Relaxed structures: Na on AlP(110)

The contact is strained to fit the semiconductor's face, in one or more orientations, and the learned potential PET-MAD chose the terminations. DFT then relaxed each cell, with the semiconductor's middle held.

A periodic cell with two interfaces (Al44Na37P50), relaxed in r2SCAN:
131
Lattice="3.8692 5.4719 0 -11.6077 5.4719 0 4.5412 -0.9811 35.968" pbc="T T T"
Al -5.804 2.736 0
Al -1.935 2.736 0
Al 1.935 2.736 0
P -7.738 4.104 0
P -3.869 4.104 0
P 0 4.104 0
Al -5.804 8.208 0
P -7.738 9.576 0
P -1.935 1.368 1.935
Al -7.738 5.472 1.935
Al -3.869 5.472 1.935
Al 0 5.472 1.935
Al 3.869 5.472 1.935
P -9.673 6.84 1.935
P -5.804 6.84 1.935
P -1.935 6.84 1.935
Al -1.935 2.736 3.869
Al 1.935 2.736 3.869
P -7.738 4.104 3.869
P -3.869 4.104 3.869
P 0 4.104 3.869
Al -5.804 8.208 3.869
Al -1.935 8.208 3.869
P -7.738 9.576 3.869
P -1.956 1.406 5.843
Al 0.018 5.429 5.787
Al -7.736 5.48 5.792
Al -3.859 5.46 5.843
Al 3.856 5.513 5.767
P -9.652 6.843 5.784
P -5.797 6.837 5.793
P -1.923 6.858 5.869
Al 1.98 2.748 7.701
P 0.095 4.095 7.723
P 3.902 4.153 7.721
Al -5.803 8.177 7.742
Al -1.816 2.844 7.791
P -3.879 4.133 7.829
P -7.826 4.182 7.758
Al -2.069 8.306 7.807
Na 0.004 6.53 8.522
Al 0.055 0.612 9.061
Al -7.758 5.555 9.714
Al -4.052 5.602 9.745
P -5.926 6.965 9.73
P 2.025 1.548 9.76
P -1.726 1.685 9.874
P -2.166 7.052 9.874
Na 1.644 4.365 10.545
Na -1.419 4.35 10.8
Na -6.461 9.456 10.832
Al -6.011 3.525 11.14
P -4.029 4.396 11.83
P -7.889 4.51 11.89
Na 0.182 7.012 11.935
Na 0.12 1.877 12.04
Na -4.562 7.18 12.361
Na -8.125 7.222 12.533
P 0.306 4.482 13.157
Na 2.895 4.778 13.991
Na -2.301 4.302 14.093
Na -5.9 4.589 14.146
Na -5.427 10.004 14.477
Na 0.753 2.618 15.266
Na 0.17 6.13 15.618
Na -3.55 7.037 16.269
Na -7.131 7.34 16.349
Na 3.524 5.373 17.342
Na -5.077 4.026 17.806
Na -1.605 3.508 18.019
Na -4.685 9.962 18.048
Na 1.743 2.603 18.634
Na 0.751 6.123 19.527
Na -2.849 6.494 19.68
Na -6.579 7.205 20.394
Na 4.437 5.368 20.73
Na -4.729 3.508 21.461
Na -4.217 9.324 21.719
Na -1.272 3.523 21.762
Na 2.242 3.348 21.999
P 4.901 3.421 22.811
Na -3.788 6.322 23.391
Na -0.059 6.199 23.596
Na -7.035 6.301 23.876
P -3.324 3.58 24.035
Na 0.857 0.538 24.076
P 0.526 3.417 24.167
Al -1.472 2.558 24.807
Na -1.9 8.48 25.072
Na 3.146 3.35 25.214
Na -5.402 8.836 25.407
P 2.812 0.686 26.11
P 2.376 6.089 26.085
Al -3.207 4.599 26.229
Al 0.494 4.636 26.232
P -5.047 6.042 26.199
P -1.375 6.007 26.238
Al -7.004 5.087 26.897
Na 4.534 5.552 27.459
P 0.669 3.16 28.144
Al -1.393 1.869 28.154
Al 2.725 1.859 28.186
P 4.636 3.112 28.242
P -3.279 3.22 28.194
Al -1.252 7.209 28.225
Al -5.085 7.239 28.264
P -3.162 8.643 28.252
P 2.584 0.423 30.129
Al 0.686 4.483 30.128
P 2.621 5.885 30.094
Al 4.557 4.447 30.18
Al -7.079 4.533 30.203
Al -3.19 4.502 30.172
P -5.109 5.863 30.183
P -1.251 5.862 30.172
Al -1.263 1.755 32.099
Al 2.607 1.755 32.099
P -3.197 3.123 32.099
P 0.672 3.123 32.099
P 4.541 3.123 32.099
Al -5.132 7.227 32.099
Al -1.263 7.227 32.099
P -3.197 8.595 32.099
P 2.607 0.387 34.033
Al -7.067 4.491 34.033
Al -3.197 4.491 34.033
Al 0.672 4.491 34.033
Al 4.541 4.491 34.033
P -5.132 5.859 34.033
P -1.263 5.859 34.033
P 2.607 5.859 34.033

A periodic cell with two interfaces (Al51Na29P55), relaxed in r2SCAN:
135
Lattice="7.7385 0 0 0 10.9438 0 -0.4576 -0.1875 36.1348" pbc="T T T"
Al 1.935 2.736 0
Al 5.804 2.736 0
P 0 4.104 0
P 3.869 4.104 0
Al 1.935 8.208 0
Al 5.804 8.208 0
P 0 9.576 0
P 3.869 9.576 0
Al 0 0 1.935
Al 3.869 0 1.935
P 1.935 1.368 1.935
P 5.804 1.368 1.935
Al 0 5.472 1.935
Al 3.869 5.472 1.935
P 1.935 6.84 1.935
P 5.804 6.84 1.935
Al 1.935 2.736 3.869
Al 5.804 2.736 3.869
P 0 4.104 3.869
P 3.869 4.104 3.869
Al 1.935 8.208 3.869
Al 5.804 8.208 3.869
P 0 9.576 3.869
P 3.869 9.576 3.869
Al 3.878 -0.014 5.809
P 1.915 1.322 5.801
P 5.809 1.357 5.785
Al 0.009 5.487 5.812
Al 3.866 5.516 5.763
P 1.927 6.882 5.808
P 5.815 6.867 5.821
Al -0.025 10.894 5.87
P 3.859 4.073 7.58
Al 1.918 2.741 7.697
Al 5.832 2.771 7.684
P 0.021 4.138 7.752
Al 1.869 8.229 7.774
P 3.881 9.542 7.779
Al 5.839 8.085 7.866
P -0.038 9.637 7.918
Al 3.89 0.506 9.137
Al 3.655 5.405 9.498
P 5.83 1.546 9.689
Al 0.09 5.473 9.75
P 1.917 6.968 9.713
P 1.979 1.607 9.804
P 5.722 6.658 9.796
Al -0.002 0.201 9.911
Na 5.476 9.224 10.744
Na 2.267 9.455 10.913
Na 5.607 3.86 11.174
Al 2.593 3.701 11.287
P 0.429 4.474 11.895
Na 0.013 7.329 12.08
P -0.095 10.236 12.119
Na 3.648 6.469 12.329
Na 5.314 1.079 12.477
Na 1.132 1.72 12.85
P 3.749 3.235 13.291
Na 6.115 4.412 14.291
Na 5.89 9.429 14.329
Na 1.88 9.62 14.271
Na 1.726 4.711 14.475
Na 3.652 1.873 15.83
Na 3.766 7.144 16.398
Na 7.508 1.619 16.528
Na -0.126 7.125 16.61
Na 5.5 4.36 18.025
Na 1.706 9.958 17.989
Na 5.394 10.007 17.992
Na 1.652 4.327 18.088
Na 3.451 1.607 20.019
Na 7.31 1.83 20.123
Na 3.429 7.037 20.067
Na 7.284 7.313 20.123
Na 1.719 4.289 21.815
Na 5.105 4.293 21.785
Na 1.745 9.765 21.788
Na 5.105 9.767 21.801
P 1.442 1.573 22.289
P 5.419 1.581 22.286
P 1.434 7.056 22.295
P 5.406 7.053 22.301
Al 7.297 0.708 23.183
Al 7.291 6.174 23.172
Na 3.432 0.836 23.817
Na 3.419 6.304 23.826
Al 1.38 2.644 24.471
Al 5.467 2.653 24.464
P 3.422 3.823 24.533
P 7.295 4.158 24.47
Al 1.381 8.128 24.472
Al 5.457 8.128 24.473
P 3.42 9.303 24.537
P 7.288 9.626 24.479
P 1.499 1.201 26.418
P 5.341 1.204 26.413
P 1.501 6.673 26.413
P 5.34 6.671 26.413
Al 7.288 -0.126 26.512
Al 3.42 5.194 26.483
Al 7.291 5.346 26.507
Al 3.42 10.673 26.485
Al 1.491 2.542 28.375
Al 5.342 2.542 28.372
P 3.417 3.915 28.442
P 7.286 3.907 28.391
Al 1.493 8.013 28.373
Al 5.342 8.012 28.373
P 3.418 9.388 28.441
P 7.286 9.376 28.393
P 1.473 1.184 30.324
P 5.356 1.185 30.322
Al 3.414 5.301 30.348
Al 7.284 5.276 30.328
P 1.474 6.656 30.323
P 5.355 6.656 30.323
Al 7.283 10.748 30.328
Al 3.415 10.773 30.348
Al 1.477 2.548 32.266
Al 5.346 2.548 32.266
P 3.412 3.916 32.266
P 7.281 3.916 32.266
Al 1.477 8.02 32.266
Al 5.346 8.02 32.266
P 3.412 9.388 32.266
P 7.281 9.388 32.266
P 1.477 1.18 34.2
P 5.346 1.18 34.2
Al 3.412 5.284 34.2
Al 7.281 5.284 34.2
P 1.477 6.652 34.2
P 5.346 6.652 34.2
Al 3.412 10.756 34.2
Al 7.281 10.756 34.2

A periodic cell with two interfaces (Al47Na31P52), relaxed in r2SCAN:
130
Lattice="3.8692 5.4719 0 -11.6077 5.4719 0 5.9734 -2.3261 35.296" pbc="T T T"
Al -5.804 2.736 0
Al -1.935 2.736 0
Al 1.935 2.736 0
P -7.738 4.104 0
P -3.869 4.104 0
P 0 4.104 0
Al -5.804 8.208 0
P -7.738 9.576 0
P -1.935 1.368 1.935
Al -7.738 5.472 1.935
Al -3.869 5.472 1.935
Al 0 5.472 1.935
Al 3.869 5.472 1.935
P -9.673 6.84 1.935
P -5.804 6.84 1.935
P -1.935 6.84 1.935
Al -1.935 2.736 3.869
Al 1.935 2.736 3.869
P -7.738 4.104 3.869
P -3.869 4.104 3.869
P 0 4.104 3.869
Al -5.804 8.208 3.869
Al -1.935 8.208 3.869
P -7.738 9.576 3.869
P -1.918 1.363 5.805
P 1.938 1.373 5.774
Al -7.742 5.46 5.793
Al -3.894 5.461 5.824
Al -0.009 5.487 5.811
Al 3.887 5.461 5.83
P -5.825 6.842 5.832
P -1.951 6.824 5.786
Al 1.942 2.791 7.647
P -7.775 4.023 7.649
Al -1.917 2.758 7.72
P -3.887 4.056 7.742
Al -1.962 8.154 7.742
P 3.894 4.147 7.815
P 0.004 4.18 7.792
Al -5.832 8.118 7.857
Al -7.874 5.475 9.485
P 2.018 1.527 9.592
Al 0.193 0.181 9.71
P -1.909 1.434 9.714
Al -3.867 5.407 9.692
Al -0.144 5.634 9.727
P -2.065 6.926 9.739
P -5.834 6.741 9.814
Na 2.083 3.946 10.417
Al -1.877 3.32 11.149
Na -6.232 3.866 11.099
Al -5.142 9.874 11.641
P -3.759 4.283 11.884
P -0.045 4.461 11.857
P 4.187 4.663 11.898
Na -7.467 7.25 12.074
Na -4.133 6.97 12.256
Na 0.834 1.865 12.418
Na -0.812 7.096 12.457
P -7.787 3.983 13.552
Na 1.979 5.349 13.745
Na -1.753 4.284 14.315
Na -5.129 4.268 14.473
Na 5.048 4.215 14.63
Na -3.784 7.544 15.734
Na -7.663 5.83 15.789
Na 1.109 2.519 16.053
Na 0.025 7.049 16.542
Na 5.14 3.06 17.894
Na 2.707 5.359 18.161
Na -0.732 3.916 18.46
Na -3.896 5.148 18.492
Na -6.867 3.686 18.837
Na 2.291 1.059 18.911
Na 0.065 7.202 20.324
Na -5.852 6.749 20.688
P -5.093 4.129 20.912
Na -0.099 1.987 21.249
Na 3.784 3.506 21.842
Na -2.963 7.795 22.04
Na -2.696 4.257 22.302
Na 3.035 -0.347 22.461
Na 0.833 4.748 22.922
P 6.142 2.553 23.179
P 1.843 2.111 23.446
P -1.937 1.878 23.52
Na -5.359 5.273 23.499
Al 0.023 0.959 24.203
Na -0.635 7.025 24.559
Na 4.105 1.629 24.71
Al 6.166 3.326 25.363
P -3.626 4.549 25.537
P 4.173 -0.835 25.596
Al -1.777 3.08 25.604
Al 1.927 3.275 25.572
P 4.032 4.544 25.605
P 0.025 4.569 25.642
Al -5.56 3.657 26.381
P 5.992 1.879 27.405
P 2.107 1.809 27.493
Al -3.726 5.907 27.484
Al 0.178 0.399 27.579
Al 4.074 0.457 27.573
P -1.776 1.732 27.569
Al 0.196 5.798 27.605
P -1.737 7.199 27.637
Al 5.989 3.136 29.44
P 4.045 -0.935 29.493
Al -1.784 3.133 29.477
Al 2.111 3.131 29.472
Al -5.627 3.171 29.537
P -3.7 4.549 29.461
P 0.165 4.475 29.539
P 4.052 4.5 29.502
Al 0.17 0.41 31.427
Al 4.039 0.41 31.427
P -1.765 1.778 31.427
P 2.104 1.778 31.427
P 5.973 1.778 31.427
Al -3.7 5.882 31.427
Al 0.17 5.882 31.427
P -1.765 7.25 31.427
P 4.039 -0.958 33.361
Al -5.634 3.146 33.361
Al -1.765 3.146 33.361
Al 2.104 3.146 33.361
Al 5.973 3.146 33.361
P -3.7 4.514 33.361
P 0.17 4.514 33.361
P 4.039 4.514 33.361

A periodic cell with two interfaces (Al61Na39P66), relaxed in r2SCAN:
166
Lattice="3.8692 5.4719 0 -11.6077 10.9438 0 3.2092 -0.6986 36.5225" pbc="T T T"
Al -1.935 2.736 0
Al 1.935 2.736 0
P -3.869 4.104 0
P 0 4.104 0
Al -5.804 8.208 0
Al -1.935 8.208 0
P -7.738 9.576 0
P -3.869 9.576 0
Al -5.804 13.68 0
P -7.738 15.048 0
Al -3.869 5.472 1.935
Al 0 5.472 1.935
Al 3.869 5.472 1.935
P -5.804 6.84 1.935
P -1.935 6.84 1.935
P 1.935 6.84 1.935
Al -7.738 10.944 1.935
Al -3.869 10.944 1.935
P -9.673 12.312 1.935
P -5.804 12.312 1.935
Al -1.935 2.736 3.869
Al 1.935 2.736 3.869
P -3.869 4.104 3.869
P 0 4.104 3.869
Al -5.804 8.208 3.869
Al -1.935 8.208 3.869
P -7.738 9.576 3.869
P -3.869 9.576 3.869
Al -5.804 13.68 3.869
P -7.738 15.048 3.869
Al 3.862 5.507 5.749
Al -3.879 5.473 5.795
Al -0.004 5.486 5.805
P -5.822 6.835 5.844
P 1.923 6.868 5.808
Al -7.742 10.929 5.796
Al -3.873 10.898 5.85
P -9.665 12.317 5.812
P -5.798 12.279 5.786
P -1.945 6.866 5.853
P -7.738 15.069 7.631
Al 1.934 2.749 7.736
P -7.768 9.569 7.739
Al -5.833 13.672 7.675
Al -1.859 2.72 7.763
P 0.027 4.136 7.752
Al -5.847 8.179 7.812
Al -1.943 8.199 7.83
P 0.018 9.566 7.787
P -3.908 9.569 7.873
Al -3.866 6.003 9.127
Al 3.868 5.41 9.602
Al -7.851 10.991 9.632
Al 0.206 5.474 9.697
P 2.014 6.932 9.74
P -5.942 12.403 9.67
P 1.908 1.499 9.775
P -5.919 6.815 9.834
P -1.821 6.853 9.835
Al -4.084 10.908 9.887
Na -2.156 4.08 10.994
Na -1.619 9.47 11.084
Al -6.358 14.279 11.148
Al 2.524 3.335 11.319
P -8.101 9.693 11.569
Al -6.177 8.248 11.816
P 0.552 4.439 11.864
P -4.261 9.678 11.91
Na -0.478 1.78 12.148
Na -3.501 6.922 12.331
Na 0.07 7.139 12.357
Na -6.175 11.489 12.495
P -7.594 13.794 13.103
Na -9.416 11.534 13.245
P 0.137 9.756 13.372
Na -2.452 10.951 13.712
Na -4.738 13.969 14.136
Na -1.118 4.307 14.295
Na 2.253 4.61 14.435
Na -5.266 9.082 14.786
Na 0.072 7.982 15.651
Na -7.542 12.641 15.773
Na -3.744 5.87 15.949
Na 0.189 1.694 16.452
Na -3.854 11.898 17.047
Na -9.14 9.836 17.439
Na -0.793 5.024 18.031
Na 2.573 4.227 18.205
Na -2.14 8.926 18.377
Na -5.741 8.983 18.409
Na -6.896 12.402 18.972
Na 1.297 7.64 19.143
Na -3.679 5.954 19.801
Na 0.9 1.276 19.876
Na -3.937 11.811 20.679
Na -8.361 10.018 21.193
Na -0.88 8.393 21.925
Na 0.495 3.919 22.116
Na 4.048 2.993 22.165
Na -5.441 8.398 22.211
P 1.791 1.332 22.462
P -4.291 13.292 23.028
Na 3.005 6.322 23.236
Na -2.866 10.924 23.908
Na -2.354 5.63 24.072
Na -6.352 11.55 24.102
Na -5.646 15.614 24.054
P 3.15 3.925 24.629
P -0.543 9.225 24.581
Al 1.553 2.257 24.703
P -4.967 9.221 24.719
P -0.584 3.44 24.763
Al -7.094 8.338 25.148
Al 1.227 8.049 25.381
Na -2.755 8.27 25.755
Na -6.304 13.923 25.961
P 1.442 0.714 26.659
Al 3.225 4.982 26.705
Al -0.695 10.379 26.739
P -2.694 11.748 26.687
Al -0.62 4.716 26.832
Al -4.617 10.303 26.811
P -2.542 6 26.94
P 1.226 6.239 26.858
Al -8.183 10.183 26.928
P -6.451 11.639 27.033
Al 1.379 2.028 28.68
P 3.24 3.516 28.681
P -4.497 8.83 28.723
P -0.728 8.912 28.7
Al -2.603 12.963 28.742
P -0.591 3.354 28.765
Al -2.58 7.418 28.819
Al 1.242 7.583 28.815
Al -6.487 12.99 28.905
P -4.543 14.328 28.876
Al -0.637 4.753 30.695
Al 3.225 4.796 30.683
P 1.274 6.159 30.715
P 5.167 6.174 30.68
Al -4.514 10.21 30.671
Al -0.683 10.232 30.684
Al -8.4 10.256 30.744
P -2.598 11.612 30.706
P -2.588 6.096 30.76
P -6.456 11.586 30.781
Al 1.275 2.037 32.653
P -0.66 3.405 32.653
P 3.209 3.405 32.653
Al -2.595 7.509 32.653
Al 1.275 7.509 32.653
P -4.529 8.877 32.653
P -0.66 8.877 32.653
Al -6.464 12.981 32.653
Al -2.595 12.981 32.653
P -4.529 14.349 32.653
Al -0.66 4.773 34.588
Al 3.209 4.773 34.588
P -2.595 6.141 34.588
P 1.275 6.141 34.588
P 5.144 6.141 34.588
Al -8.398 10.245 34.588
Al -4.529 10.245 34.588
Al -0.66 10.245 34.588
P -6.464 11.613 34.588
P -2.595 11.613 34.588
